Relaxed crystal structures

LiFe2NbO6 (Pbcn), relaxed in r2SCAN:
{"group": "Pbcn", "cell": {"a": 12.179, "b": 6.782, "c": 5.393}, "sites": [["Nb", "4c", 0, 0.1457, 0.25], ["Li", "4c", 0, 0.5813, 0.25], ["Fe", "8d", 0.2561, 0.1231, 0.5539], ["O", "8d", 0.2688, 0.1338, 0.2047], ["O", "8d", 0.0931, 0.075, 0.5331], ["O", "8d", 0.0819, 0.6538, 0.5916]]}

LiAgFeNbO5 (C2), relaxed in r2SCAN:
{"group": "C2", "cell": {"a": 24.991, "b": 5.376, "c": 6.575, "beta": 97.28}, "sites": [["Nb", "4c", 0.8749, 0.247, 0.1614], ["Nb", "4c", 0.8755, 0.7495, 0.4667], ["Li", "4c", 0.8787, 0.2477, 0.7033], ["Li", "4c", 0.8771, 0.7444, 0.9268], ["Fe", "2a", 0, 0.0577, 0], ["Fe", "2b", 0, 0.0652, 0.5], ["Fe", "4c", 0.0007, 0.5595, 0.2532], ["Ag", "4c", 0.7496, 0.9215, 0.1305], ["Ag", "4c", 0.7502, 0.4244, 0.3713], ["O", "2a", 0, 0.7192, 0], ["O", "2b", 0, 0.7307, 0.5], ["O", "4c", 0.0077, 0.224, 0.2539], ["O", "4c", 0.9192, 0.549, 0.236], ["O", "4c", 0.9179, 0.0559, 0.4307], ["O", "4c", 0.9179, 0.598, 0.6891], ["O", "4c", 0.9197, 0.0895, 0.9914], ["O", "4c", 0.833, 0.9375, 0.1967], ["O", "4c", 0.8337, 0.4403, 0.3881], ["O", "4c", 0.8327, 0.9019, 0.6437], ["O", "4c", 0.8332, 0.3984, 0.9384]]}

LiCuFeNbO5 (C2), relaxed in r2SCAN:
{"group": "C2", "cell": {"a": 23.963, "b": 5.375, "c": 6.58, "beta": 97.67}, "sites": [["Nb", "4c", 0.8696, 0.247, 0.1581], ["Nb", "4c", 0.87, 0.7496, 0.4636], ["Li", "4c", 0.8722, 0.2496, 0.6989], ["Li", "4c", 0.8709, 0.7464, 0.9237], ["Fe", "2a", 0, 0.057, 0], ["Fe", "2b", 0, 0.0643, 0.5], ["Fe", "4c", 0.0011, 0.5587, 0.2533], ["Cu", "4c", 0.7497, 0.9194, 0.1317], ["Cu", "4c", 0.7502, 0.4251, 0.3696], ["O", "2a", 0, 0.7183, 0], ["O", "2b", 0, 0.7297, 0.5], ["O", "4c", 0.0082, 0.223, 0.2542], ["O", "4c", 0.9157, 0.5474, 0.2351], ["O", "4c", 0.9142, 0.0544, 0.4274], ["O", "4c", 0.9141, 0.5984, 0.6872], ["O", "4c", 0.9161, 0.0894, 0.9893], ["O", "4c", 0.8261, 0.9337, 0.1909], ["O", "4c", 0.8266, 0.4372, 0.3859], ["O", "4c", 0.8255, 0.9048, 0.6403], ["O", "4c", 0.8259, 0.3998, 0.9337]]}

LiAgFeNbO5 (Cmc21), relaxed in r2SCAN:
{"group": "Cmc2_1", "cell": {"a": 24.796, "b": 6.519, "c": 5.405}, "sites": [["Nb", "8b", 0.1239, 0.1542, 0.25], ["Li", "8b", 0.1232, 0.6195, 0.2489], ["Fe", "4a", 0, 0.1244, 0.5808], ["Fe", "4a", 0, 0.6274, 0.5779], ["Ag", "8b", 0.2492, 0.1217, 0.9243], ["O", "4a", 0, 0.1272, 0.2391], ["O", "4a", 0, 0.6285, 0.2335], ["O", "8b", 0.0823, 0.1024, 0.5625], ["O", "8b", 0.0812, 0.643, 0.5976], ["O", "8b", 0.1657, 0.0992, 0.9418], ["O", "8b", 0.1681, 0.6497, 0.8988]]}

Li5Al2CrNb2O10 (R-3m), relaxed in r2SCAN:
{"group": "R-3m", "cell": {"a": 2.862, "c": 74.087}, "sites": [["Cr", "3a", 0, 0, 0], ["Li", "3b", 0, 0, 0.5], ["Li", "6c", 0, 0, 0.6992], ["Li", "6c", 0, 0, 0.7699], ["Nb", "6c", 0, 0, 0.4012], ["Al", "6c", 0, 0, 0.135], ["O", "6c", 0, 0, 0.3482], ["O", "6c", 0, 0, 0.0499], ["O", "6c", 0, 0, 0.0859], ["O", "6c", 0, 0, 0.4548], ["O", "6c", 0, 0, 0.8152]]}

LiAgFeNbO5 (Pca21), relaxed in r2SCAN:
{"group": "Pca2_1", "cell": {"a": 6.678, "b": 12.349, "c": 5.326}, "sites": [["Nb", "4a", 0.3999, 0.2498, 0.25], ["Li", "4a", 0.8434, 0.2563, 0.252], ["Fe", "4a", 0.3728, 0.504, 0.5588], ["Ag", "4a", 0.3707, -0.003, 0.9334], ["O", "4a", 0.3832, 0.5179, 0.2092], ["O", "4a", 0.3303, 0.342, 0.5369], ["O", "4a", 0.3397, 0.1641, 0.9439], ["O", "4a", 0.9012, 0.3353, 0.5966], ["O", "4a", 0.8995, 0.1694, 0.9151]]}
